Relaxed structures from a DFT study of interstitial H near the interface of SiO2 on the polar faces of 4H-SiC

They can include metastable forms and reference structures, such as a clean host or a free molecule. Learned potentials proposed many of the starting structures, and made any amorphous part.

A periodic cell (C91H9O63Si120, charge +1), relaxed in HSE06:
283
Lattice="11.0972 0 0 -0.4268 11.089 0 -0.8096 0.6209 25.9901" pbc="T T T"
C 4.066 4.627 0.508
C 3.176 7.624 0.625
C 7.971 1.045 0.745
C 4.939 1.633 0.665
C 0.978 5.299 0.742
C 6.155 6.863 0.723
C 8.276 9.043 0.716
C 10.859 0.118 0.778
C 1.892 2.382 0.771
C 10.019 3.055 0.792
C 7.035 3.889 0.781
C 9.18 6.071 0.809
C 0.187 8.294 0.802
C 5.312 9.82 0.793
C 2.325 10.564 0.769
Si 2.766 5.85 1.182
Si 3.632 2.893 1.253
Si 5.735 5.12 1.312
Si 7.031 10.336 1.303
Si 1.47 0.663 1.4
Si 6.599 2.173 1.367
Si 0.615 3.573 1.405
Si 8.736 4.303 1.4
Si -0.209 6.593 1.441
Si 7.843 7.341 1.373
Si 4.873 8.095 1.352
Si 1.904 8.823 1.352
Si 9.993 9.51 1.396
Si 4.039 11.045 1.381
Si 9.638 1.365 1.516
C 2.755 5.843 3.125
C 6.599 2.151 3.244
C 3.625 2.898 3.17
C 5.73 5.11 3.201
C 7.881 7.319 3.235
C 4.88 8.073 3.224
C 1.909 8.805 3.233
C 7.038 10.314 3.204
C 1.474 0.669 3.27
C 9.608 1.39 3.341
C 0.623 3.609 3.27
C 8.74 4.36 3.26
C -0.225 6.572 3.282
C 10.004 9.523 3.265
C 4.039 11.036 3.252
Si 2.347 4.125 3.832
Si 4.45 6.341 3.834
Si 6.592 8.574 3.848
Si 6.173 0.43 3.877
Si 3.189 1.179 3.871
Si 0.216 1.895 3.934
Si 8.302 2.632 3.901
Si 5.312 3.385 3.855
Si 10.449 4.843 3.9
Si 7.439 5.592 3.863
Si 1.501 7.072 3.855
Si 9.586 7.808 3.898
Si 3.608 9.308 3.878
Si 0.625 10.027 3.891
Si 8.731 10.753 3.913
C 5.316 3.38 5.746
C 2.346 4.126 5.734
C 7.444 5.596 5.744
C 4.455 6.343 5.728
C 1.494 7.072 5.743
C 6.593 8.565 5.737
C 6.173 0.417 5.758
C 3.187 1.173 5.764
C 0.204 1.897 5.799
C 8.3 2.633 5.772
C 10.445 4.85 5.769
C 9.587 7.807 5.77
C 3.609 9.304 5.763
C 0.624 10.029 5.776
C 8.727 10.755 5.783
Si 1.485 0.668 6.411
Si 9.582 1.396 6.393
Si 6.588 2.138 6.385
Si 3.615 2.893 6.394
Si 0.643 3.629 6.387
Si 8.73 4.362 6.379
Si 5.731 5.111 6.366
Si 2.764 5.844 6.387
Si -0.214 6.578 6.376
Si 7.867 7.327 6.368
Si 4.886 8.066 6.377
Si 1.909 8.797 6.395
Si 10.014 9.532 6.406
Si 7.018 10.278 6.404
Si 4.039 11.026 6.399
C 8.733 4.359 8.248
C 5.728 5.114 8.242
C -0.21 6.583 8.244
C 7.863 7.334 8.236
C 1.481 0.671 8.293
C 9.578 1.392 8.257
C 6.582 2.127 8.26
C 3.615 2.887 8.285
C 0.647 3.63 8.257
C 2.761 5.843 8.278
C 4.888 8.065 8.265
C 1.909 8.797 8.278
C 10.013 9.536 8.282
C 7.016 10.281 8.287
C 4.036 11.022 8.287
Si 6.992 3.859 8.838
Si 9.164 6.117 8.827
Si 7.875 0.919 8.92
Si 4.884 1.653 8.944
Si 1.911 2.403 8.928
Si 10.042 3.107 8.852
Si 4.035 4.61 8.92
Si 1.054 5.347 8.914
Si 6.165 6.832 8.892
Si 3.19 7.567 8.919
Si 0.2 8.302 8.904
Si 8.298 9.047 8.906
Si 5.31 9.785 8.926
Si 2.333 10.524 8.919
Si -0.663 11.267 8.912
C 10.053 3.094 10.707
C 6.983 3.849 10.683
C 9.163 6.122 10.67
C 7.878 0.923 10.824
C 1.908 2.411 10.827
C 4.038 4.61 10.821
C 1.052 5.343 10.817
C 6.166 6.831 10.783
C 3.193 7.568 10.819
C 0.194 8.295 10.788
C 8.295 9.046 10.795
C 5.309 9.784 10.824
C 2.327 10.525 10.801
C -0.669 11.275 10.797
C 4.88 1.651 10.866
Si 8.732 4.355 11.092
Si 1.471 0.676 11.407
Si 5.772 5.094 11.389
Si -0.258 6.561 11.397
Si 7.882 7.299 11.388
Si 1.897 8.799 11.418
Si 10.013 9.543 11.395
Si 7.02 10.28 11.44
Si 9.586 1.426 11.454
Si 6.605 2.165 11.451
Si 3.601 2.902 11.501
Si 0.603 3.622 11.457
Si 2.764 5.844 11.454
Si 4.901 8.06 11.465
Si 4.021 10.998 11.481
C 8.738 4.338 12.813
C 1.474 0.678 13.261
C 5.817 5.081 13.266
C -0.286 6.531 13.294
C 7.9 7.268 13.28
C 1.877 8.795 13.288
C 10.014 9.557 13.261
C 7.019 10.279 13.325
C 9.58 1.452 13.425
C 6.619 2.178 13.379
C 0.561 3.626 13.405
C 2.782 5.858 13.355
C 4.918 8.054 13.402
C 4.018 10.98 13.4
C 3.58 2.922 13.458
Si 10.192 4.791 13.842
Si 7.637 5.435 13.79
Si 9.595 7.813 13.843
Si 8.354 2.881 13.871
Si 4.553 6.297 13.919
Si 1.419 7.071 13.891
Si 0.616 10.045 13.878
Si 8.728 10.774 13.927
Si 6.168 0.429 13.962
Si 3.159 1.147 13.957
Si 0.221 1.873 13.987
Si 5.347 3.415 13.958
Si 2.243 4.196 14.038
Si 6.663 8.525 13.958
Si 3.553 9.214 14.03
C 8.719 4.405 15.129
H 1.259 7.143 15.338
O 4.785 6.16 15.548
O 9.538 7.943 15.473
O 0.666 10.213 15.521
O 6.062 0.442 15.578
O 2.946 1.03 15.586
O 0.417 1.657 15.647
O 5.508 3.629 15.588
O 6.99 8.561 15.587
O 3.321 8.935 15.646
O 8.734 10.511 15.557
O 1.983 4.482 15.654
Si 8.486 9.001 16.12
Si 1.52 0.545 16.205
H 8.702 4.446 16.214
Si 5.174 4.912 16.514
Si 6.205 0.751 17.139
H 10.383 1.753 17.095
Si 2.389 5.133 17.088
O 2.43 6.746 17.086
Si 3.062 8.242 17.102
O 7.437 1.773 17.33
O 3.867 4.567 17.4
O 4.872 1.473 17.728
O 6.255 5.275 17.654
O 8.742 8.943 17.691
O 4.513 8.187 17.796
O 1.205 11.497 17.806
O 6.042 10.411 17.866
O 10.005 1.548 17.96
O 2.059 9.094 18.049
O 1.496 4.59 18.326
Si 8.591 2.154 18.388
O 8.696 3.774 18.525
Si 5.556 9.071 18.636
O 8.927 6.478 18.717
Si 8.37 7.987 18.931
Si 1.456 10.319 18.912
O 6.762 8.078 19.046
Si 4.531 2.221 19.124
Si 5.848 5.042 19.244
O 2.966 2.592 19.265
O 5.448 3.492 19.421
Si 8.663 5.073 19.488
Si 1.868 3.7 19.637
O 0.047 10.02 19.638
H 4.803 5.945 19.715
O 8.158 1.455 19.787
O 4.844 9.553 19.991
O 7.189 5.231 20.136
O 2.483 10.661 20.139
O 0.508 3.015 20.192
O 4.944 1.163 20.265
O 9.032 8.59 20.266
Si 4.028 10.77 20.639
O 9.748 4.854 20.665
Si 10.078 9.691 20.796
O 2.43 4.626 20.879
Si 8.661 1.156 21.28
Si -0.539 3.598 21.287
O 9.237 10.97 21.321
O 9.526 2.454 21.746
O 1.083 6.687 21.758
O -0.233 9.015 22.054
O 7.34 0.916 22.222
Si 1.658 5.223 22.168
O 4.463 10.699 22.202
O 0.383 4.234 22.493
Si 0.237 7.65 22.733
Si 5.599 11.493 23.04
O 9.997 6.804 23.208
O 2.535 5.454 23.516
O 5.252 1.503 23.912
O 1.183 7.925 24.025
O 8.85 4.439 24.104
O 4.184 3.687 24.243
O 6.118 10.493 24.205
O 9.793 2.041 24.337
O 5.072 6.003 24.323
O 3.978 8.236 24.278
O 2.398 10.132 24.349
O 2.635 1.599 24.385
Si 9.681 5.801 24.406
O 6.804 8.135 24.392
O 8.706 10.406 24.358
O 0.013 11.238 24.352
Si 3.686 5.146 24.614
Si 4.098 2.192 24.776
H 7.789 7.256 24.806
Si 2.46 8.581 24.77
Si 5.294 7.507 24.866
Si 7.329 9.713 24.867
Si 1.513 11.335 24.92
Si 9.658 11.641 24.912
Si 8.81 3.099 25.07
O -0.093 5.697 25.314
O 8.534 6.709 25.306
O 7.473 2.11 25.351
H 1.005 3.006 25.667
H 6.246 4.481 25.678
H -0.63 8.886 25.697
H 4.472 10.458 25.692

A periodic cell (C91H9O63Si120, net moment 1 μB), relaxed in HSE06:
283
Lattice="11.0972 0 0 -0.4268 11.089 0 -0.8096 0.6209 25.9901" pbc="T T T"
C 4.045 4.649 0.51
C 3.147 7.645 0.624
C 7.949 1.075 0.747
C 4.926 1.643 0.668
C 0.946 5.324 0.708
C 6.128 6.888 0.738
C 8.254 9.059 0.734
C 10.836 0.142 0.788
C 1.871 2.403 0.773
C 9.993 3.079 0.814
C 7.009 3.908 0.805
C 0.161 8.316 0.811
C 5.288 9.838 0.8
C 2.302 10.584 0.77
C 9.102 6.088 1.06
Si 3.615 2.912 1.244
Si 2.73 5.871 1.174
Si 5.717 5.146 1.317
Si 1.873 8.839 1.349
Si 7.014 10.355 1.298
Si 1.446 0.685 1.399
Si 6.581 2.194 1.377
Si 0.588 3.606 1.392
Si 8.71 4.339 1.421
Si -0.273 6.602 1.409
Si 7.82 7.351 1.396
Si 4.848 8.111 1.353
Si 9.969 9.525 1.396
Si 4.017 11.061 1.382
Si 9.617 1.391 1.517
C 2.737 5.86 3.126
C 3.608 2.914 3.17
C 5.711 5.129 3.211
C 4.855 8.093 3.232
C 1.889 8.823 3.237
C 7.016 10.335 3.21
C 1.455 0.686 3.273
C 9.586 1.403 3.349
C 6.578 2.166 3.257
C 0.605 3.629 3.268
C 8.714 4.356 3.298
C -0.232 6.589 3.285
C 7.841 7.355 3.276
C 9.984 9.539 3.272
C 4.018 11.052 3.256
Si 2.328 4.143 3.824
Si 4.431 6.358 3.832
Si 6.153 0.447 3.877
Si 3.17 1.196 3.867
Si 0.196 1.914 3.928
Si 8.282 2.642 3.914
Si 5.295 3.403 3.855
Si 10.428 4.863 3.896
Si 7.424 5.612 3.87
Si 1.48 7.087 3.851
Si 9.567 7.818 3.894
Si 6.566 8.598 3.861
Si 3.586 9.324 3.877
Si 0.604 10.042 3.888
Si 8.711 10.766 3.912
C 2.333 4.138 5.735
C 4.441 6.357 5.734
C 1.483 7.086 5.747
C 6.156 0.43 5.765
C 3.173 1.187 5.766
C 0.19 1.911 5.8
C 8.284 2.639 5.788
C 5.301 3.393 5.752
C 10.432 4.862 5.774
C 7.429 5.608 5.757
C 9.575 7.819 5.776
C 6.572 8.584 5.753
C 3.593 9.318 5.767
C 0.61 10.042 5.779
C 8.712 10.765 5.788
Si 1.471 0.681 6.407
Si 9.569 1.405 6.393
Si 6.573 2.149 6.387
Si 3.602 2.906 6.391
Si 0.63 3.642 6.382
Si 8.717 4.372 6.377
Si 5.718 5.124 6.366
Si 2.751 5.856 6.384
Si -0.225 6.59 6.372
Si 7.853 7.341 6.366
Si 4.87 8.08 6.379
Si 1.895 8.809 6.392
Si 10 9.542 6.403
Si 7.003 10.292 6.406
Si 4.024 11.039 6.396
C 5.718 5.122 8.246
C -0.218 6.591 8.247
C 7.855 7.343 8.239
C 1.472 0.68 8.294
C 9.571 1.399 8.262
C 6.573 2.135 8.265
C 3.606 2.895 8.287
C 0.639 3.638 8.258
C 8.725 4.366 8.253
C 2.752 5.851 8.28
C 4.878 8.074 8.269
C 1.9 8.806 8.281
C 10.005 9.545 8.284
C 7.007 10.291 8.293
C 4.027 11.031 8.29
Si 10.035 3.114 8.85
Si 6.985 3.867 8.836
Si 9.157 6.124 8.824
Si 7.869 0.928 8.919
Si 4.875 1.661 8.942
Si 1.904 2.41 8.925
Si 4.027 4.618 8.918
Si 1.047 5.355 8.911
Si 6.158 6.841 8.889
Si 3.181 7.574 8.917
Si 0.192 8.309 8.901
Si 8.291 9.055 8.903
Si 5.302 9.793 8.923
Si 2.325 10.531 8.916
Si -0.67 11.275 8.91
C 10.051 3.097 10.708
C 6.98 3.853 10.684
C 9.161 6.125 10.67
C 7.876 0.928 10.825
C 1.905 2.415 10.828
C 4.035 4.614 10.821
C 1.05 5.347 10.817
C 6.163 6.835 10.782
C 3.19 7.572 10.819
C 0.192 8.299 10.789
C 8.294 9.049 10.793
C 5.307 9.789 10.824
C 2.325 10.529 10.802
C -0.671 11.279 10.799
C 4.877 1.655 10.867
Si 8.731 4.358 11.088
Si 1.47 0.68 11.405
Si 6.604 2.168 11.449
Si 5.769 5.097 11.384
Si -0.259 6.564 11.393
Si 7.881 7.302 11.383
Si 1.895 8.803 11.416
Si 10.012 9.546 11.392
Si 7.021 10.282 11.434
Si 9.585 1.43 11.454
Si 3.599 2.906 11.496
Si 0.602 3.626 11.455
Si 2.763 5.848 11.451
Si 4.899 8.064 11.46
Si 4.02 11.002 11.476
C 8.74 4.337 12.811
C 1.478 0.678 13.26
C 5.82 5.081 13.262
C -0.283 6.53 13.29
C 7.903 7.267 13.274
C 1.88 8.796 13.289
C 10.018 9.557 13.259
C 7.026 10.276 13.317
C 9.584 1.452 13.43
C 6.622 2.176 13.379
C 0.565 3.626 13.406
C 2.786 5.859 13.354
C 4.921 8.055 13.398
C 4.022 10.979 13.396
C 3.585 2.922 13.454
Si 10.194 4.792 13.839
Si 7.64 5.436 13.785
Si 9.598 7.811 13.836
Si 8.357 2.881 13.87
Si 4.559 6.298 13.915
Si 1.422 7.071 13.889
Si 0.621 10.045 13.876
Si 8.731 10.771 13.926
Si 6.177 0.422 13.95
Si 3.165 1.147 13.952
Si 0.227 1.873 13.989
Si 5.351 3.414 13.953
Si 2.25 4.195 14.032
Si 6.667 8.523 13.95
Si 3.559 9.213 14.027
C 8.72 4.407 15.127
H 1.26 7.141 15.336
O 4.806 6.162 15.542
O 9.545 7.934 15.465
O 0.677 10.21 15.519
O 6.098 0.397 15.565
O 2.962 1.027 15.581
O 0.436 1.653 15.648
O 5.519 3.627 15.583
O 2.008 4.473 15.649
O 6.996 8.55 15.58
O 3.338 8.929 15.644
O 8.737 10.5 15.556
Si 8.491 8.988 16.116
Si 1.54 0.539 16.206
H 8.703 4.445 16.211
Si 5.201 4.915 16.508
Si 6.262 0.689 17.126
H 10.43 1.732 17.084
Si 2.415 5.125 17.081
O 2.44 6.739 17.075
Si 3.089 8.227 17.099
O 7.493 1.708 17.317
O 3.898 4.579 17.398
O 6.293 5.266 17.64
O 4.929 1.405 17.706
O 8.752 8.911 17.683
O 4.545 8.149 17.783
O 1.243 11.481 17.802
O 10.056 1.503 17.944
O 6.098 10.35 17.852
O 2.102 9.084 18.051
O 1.532 4.558 18.31
Si 8.642 2.105 18.376
O 8.727 3.73 18.468
Si 5.591 9.022 18.631
O 8.966 6.435 18.69
Si 8.402 7.94 18.919
Si 1.495 10.308 18.915
O 6.792 8.023 19.044
Si 4.592 2.169 19.091
O 3.025 2.53 19.172
Si 5.908 4.999 19.232
O 5.507 3.445 19.368
Si 8.725 5.017 19.451
Si 1.943 3.635 19.591
O 0.077 10.009 19.615
H 4.868 5.893 19.73
O 8.224 1.421 19.784
O 4.872 9.52 19.975
O 0.59 2.932 20.129
O 7.256 5.168 20.115
O 2.525 10.642 20.143
O 4.994 1.129 20.25
O 9.074 8.546 20.243
O 9.836 4.77 20.587
Si 4.076 10.74 20.644
O 2.568 4.524 20.82
Si -0.969 9.637 20.785
Si -0.437 3.535 21.235
Si 8.725 1.117 21.283
O 9.274 10.905 21.324
O 1.373 6.683 21.614
O 9.631 2.396 21.722
O -0.139 8.922 21.982
Si 1.793 5.178 22.088
O 7.389 0.915 22.211
O 4.541 10.67 22.195
O 0.525 4.176 22.389
Si 0.414 7.547 22.597
O -0.773 6.487 22.904
Si 5.637 11.521 23.046
O 2.591 5.407 23.478
O 5.225 1.549 23.827
O 1.249 7.869 23.953
O 8.845 4.516 24.135
O 4.233 3.709 24.288
Si 9.759 5.88 24.279
O 5.069 6.041 24.337
O 6.697 8.242 24.348
O 3.963 8.271 24.295
O 2.332 10.139 24.337
O 6.142 10.627 24.284
O 2.642 1.613 24.385
O 9.743 2.084 24.353
H 7.987 7.279 24.445
O 8.693 10.433 24.373
O -0.014 11.313 24.35
Si 3.704 5.164 24.625
Si 4.108 2.204 24.771
O 8.874 7.115 24.807
Si 2.443 8.589 24.762
Si 5.289 7.55 24.878
Si 7.314 9.723 24.883
Si 1.487 11.363 24.92
Si 9.622 11.682 24.921
Si 8.783 3.174 25.082
O -0.066 5.7 25.282
O 7.431 2.181 25.359
H 0.984 3.028 25.669
H 6.235 4.507 25.702
H -0.678 8.901 25.707
H 4.449 10.47 25.697

A periodic cell (C91H9O63Si120, charge -1), relaxed in HSE06:
283
Lattice="11.0972 0 0 -0.4268 11.089 0 -0.8096 0.6209 25.9901" pbc="T T T"
C 4.084 4.607 0.534
C 8.374 9.003 0.535
C 9.317 6.017 0.596
C 8.023 1.052 0.717
C 4.98 1.632 0.672
C 6.167 6.828 0.725
C 3.207 7.62 0.661
C 10.919 0.173 0.815
C 1.933 2.387 0.801
C 7.081 3.898 0.801
C 1.016 5.302 0.794
C 0.239 8.3 0.808
C 5.357 9.801 0.761
C 2.36 10.563 0.782
C 10.056 3.074 0.886
Si 2.791 5.845 1.192
Si 7.953 7.292 1.153
Si 7.128 10.286 1.155
Si 3.669 2.887 1.263
Si 5.765 5.114 1.312
Si 4.925 8.075 1.337
Si 10.016 9.519 1.312
Si 1.511 0.672 1.419
Si 6.653 2.17 1.355
Si 0.655 3.581 1.437
Si 8.799 4.359 1.383
Si -0.192 6.591 1.427
Si 1.94 8.822 1.361
Si 4.091 11.029 1.359
Si 9.678 1.377 1.527
C 2.788 5.836 3.142
C 7.934 7.305 3.131
C 7.091 10.299 3.131
C 6.639 2.147 3.241
C 3.663 2.89 3.187
C 5.761 5.1 3.21
C 4.917 8.068 3.219
C 1.945 8.803 3.245
C 10.039 9.525 3.227
C 4.082 11.027 3.242
C 1.518 0.668 3.292
C 0.664 3.605 3.305
C 8.774 4.372 3.262
C -0.196 6.577 3.283
C 9.638 1.39 3.358
Si 6.228 0.41 3.831
Si 5.353 3.378 3.848
Si 2.385 4.12 3.838
Si 7.479 5.609 3.823
Si 4.487 6.338 3.822
Si 1.528 7.069 3.843
Si 9.607 7.809 3.848
Si 6.653 8.558 3.771
Si 3.234 1.17 3.866
Si 0.249 1.89 3.936
Si 8.339 2.64 3.883
Si 10.48 4.849 3.891
Si 3.651 9.301 3.862
Si 0.649 10.021 3.872
Si 8.763 10.742 3.874
C 6.21 0.406 5.737
C 5.348 3.374 5.748
C 2.381 4.12 5.747
C 7.474 5.6 5.729
C 4.485 6.339 5.727
C 1.523 7.067 5.742
C 9.612 7.806 5.747
C 6.631 8.557 5.698
C 3.223 1.165 5.768
C 0.235 1.892 5.808
C 8.33 2.634 5.768
C 10.475 4.848 5.771
C 3.641 9.299 5.758
C 0.651 10.023 5.771
C 8.756 10.748 5.765
Si 5.764 5.109 6.347
Si 7.896 7.327 6.34
Si 4.925 8.063 6.349
Si 1.515 0.66 6.398
Si 9.608 1.389 6.372
Si 6.62 2.128 6.364
Si 3.649 2.886 6.387
Si 0.672 3.626 6.377
Si 8.756 4.364 6.359
Si 2.794 5.841 6.377
Si -0.19 6.58 6.355
Si 1.938 8.793 6.377
Si 10.038 9.526 6.381
Si 7.05 10.266 6.371
Si 4.077 11.019 6.38
C 9.6 1.385 8.249
C 8.754 4.355 8.242
C 5.753 5.108 8.235
C -0.188 6.581 8.236
C 7.887 7.33 8.223
C 1.506 0.665 8.29
C 6.607 2.119 8.252
C 3.64 2.88 8.286
C 0.67 3.625 8.256
C 2.785 5.839 8.276
C 4.916 8.061 8.252
C 1.934 8.793 8.272
C 10.035 9.53 8.272
C 7.04 10.272 8.272
C 4.064 11.016 8.281
Si 10.062 3.101 8.837
Si 7.015 3.852 8.823
Si 9.186 6.113 8.811
Si 7.898 0.91 8.903
Si 4.908 1.646 8.933
Si 1.934 2.397 8.917
Si 4.059 4.604 8.909
Si 1.076 5.345 8.9
Si 6.19 6.827 8.875
Si 3.216 7.563 8.903
Si 0.222 8.298 8.888
Si 8.32 9.041 8.889
Si 5.335 9.778 8.91
Si 2.359 10.518 8.905
Si -0.641 11.261 8.896
C 10.068 3.087 10.699
C 6.999 3.841 10.676
C 9.179 6.116 10.662
C 7.894 0.916 10.816
C 1.925 2.404 10.823
C 4.055 4.603 10.818
C 1.068 5.338 10.81
C 6.183 6.825 10.775
C 3.212 7.562 10.812
C 0.211 8.29 10.78
C 8.311 9.04 10.787
C 5.327 9.778 10.819
C 2.346 10.519 10.795
C -0.652 11.268 10.789
C 4.897 1.644 10.864
Si 8.748 4.349 11.079
Si 1.488 0.669 11.396
Si 9.602 1.418 11.442
Si 6.622 2.158 11.442
Si 0.619 3.616 11.444
Si 5.788 5.087 11.379
Si 2.78 5.838 11.443
Si -0.242 6.556 11.385
Si 7.898 7.294 11.376
Si 1.914 8.794 11.406
Si 10.028 9.537 11.382
Si 7.035 10.275 11.433
Si 3.616 2.895 11.495
Si 4.918 8.054 11.454
Si 4.037 10.992 11.474
C 8.749 4.332 12.804
C 1.483 0.67 13.253
C 5.828 5.075 13.261
C 2.792 5.851 13.348
C -0.275 6.525 13.286
C 7.911 7.262 13.272
C 1.888 8.789 13.28
C 10.024 9.549 13.252
C 7.026 10.275 13.326
C 9.59 1.443 13.418
C 6.63 2.172 13.376
C 0.571 3.617 13.395
C 4.928 8.047 13.398
C 4.025 10.973 13.399
C 3.589 2.914 13.462
Si 10.204 4.785 13.832
Si 7.649 5.429 13.781
Si 9.605 7.806 13.836
Si 8.366 2.874 13.862
Si 4.562 6.29 13.913
Si 1.43 7.065 13.881
Si 0.624 10.037 13.867
Si 8.737 10.764 13.924
Si 6.173 0.426 13.965
Si 3.163 1.137 13.962
Si 0.23 1.864 13.978
Si 5.357 3.41 13.955
Si 2.248 4.191 14.035
Si 6.673 8.518 13.952
Si 3.562 9.206 14.027
C 8.732 4.399 15.121
H 1.269 7.14 15.328
O 4.782 6.151 15.542
O 9.545 7.932 15.467
O 0.66 10.199 15.51
O 6.04 0.457 15.58
O 2.933 1.008 15.591
O 0.416 1.647 15.637
O 5.515 3.628 15.584
O 1.964 4.483 15.648
O 6.997 8.549 15.582
O 3.322 8.925 15.642
O 8.743 10.495 15.554
Si 8.492 8.986 16.124
Si 1.503 0.526 16.212
H 8.714 4.439 16.207
Si 5.16 4.904 16.514
Si 6.154 0.781 17.148
H 10.338 1.786 17.063
Si 2.368 5.125 17.092
O 2.434 6.738 17.078
Si 3.051 8.24 17.105
O 7.388 1.799 17.332
O 3.845 4.545 17.382
O 4.815 1.514 17.715
O 6.225 5.28 17.66
O 8.741 8.917 17.692
O 4.498 8.198 17.806
O 1.152 11.463 17.812
O 9.958 1.556 17.918
O 5.988 10.437 17.869
O 2.03 9.081 18.034
O 1.463 4.604 18.325
Si 8.554 2.154 18.394
O 8.659 3.775 18.541
O 8.894 6.46 18.735
Si 5.531 9.093 18.655
Si 1.405 10.281 18.93
Si 8.358 7.979 18.951
O 6.747 8.105 19.041
Si 4.471 2.244 19.131
O 2.918 2.655 19.316
Si 5.815 5.048 19.253
O 5.412 3.501 19.419
Si 8.631 5.061 19.526
Si 1.783 3.742 19.681
H 4.762 5.954 19.704
O 0.03 9.93 19.677
O 8.13 1.432 19.769
O 4.814 9.567 20.006
O 7.147 5.241 20.148
O 2.448 10.657 20.121
O 4.895 1.163 20.233
O 0.423 3.012 20.175
O 9.016 8.551 20.289
O 9.689 4.818 20.713
Si 3.981 10.781 20.653
O 2.26 4.713 20.916
Si 10.055 9.641 20.875
O 9.264 10.993 21.24
Si 8.607 1.1 21.278
Si -0.612 3.538 21.328
O 9.431 2.415 21.77
O 0.727 6.574 21.982
O 7.254 0.85 22.138
O -0.253 8.971 22.119
O 4.358 10.737 22.212
Si 1.486 5.181 22.283
O 0.323 4.067 22.547
H 7.96 8.25 22.837
Si 0.013 7.635 22.976
O 8.256 9.122 23.093
Si 5.573 11.43 23.058
O 2.429 5.405 23.576
O 9.742 7.017 23.648
O 5.298 1.495 23.933
O 1.099 7.894 24.149
O 6.065 10.385 24.148
O 4.119 3.653 24.222
O 4.99 5.946 24.317
O 3.894 8.154 24.284
O 2.313 10.089 24.346
O 2.679 1.553 24.391
O 9.932 2.364 24.441
O 8.606 4.704 24.37
O 6.678 8.014 24.434
O 8.486 10.995 24.433
O -0.015 11.368 24.377
Si 7.481 9.616 24.476
Si 3.633 5.108 24.631
Si 4.126 2.169 24.781
Si 2.421 8.549 24.805
Si 10.083 0.813 24.943
Si 9.354 6.074 24.924
Si 5.261 7.454 24.857
Si 1.491 11.329 24.928
Si 8.806 3.276 25.152
O 7.509 2.228 25.363
O -0.19 5.713 25.409
H 1.025 3.019 25.699
H 6.286 4.521 25.697
H -0.576 8.875 25.703
H 4.493 10.402 25.658
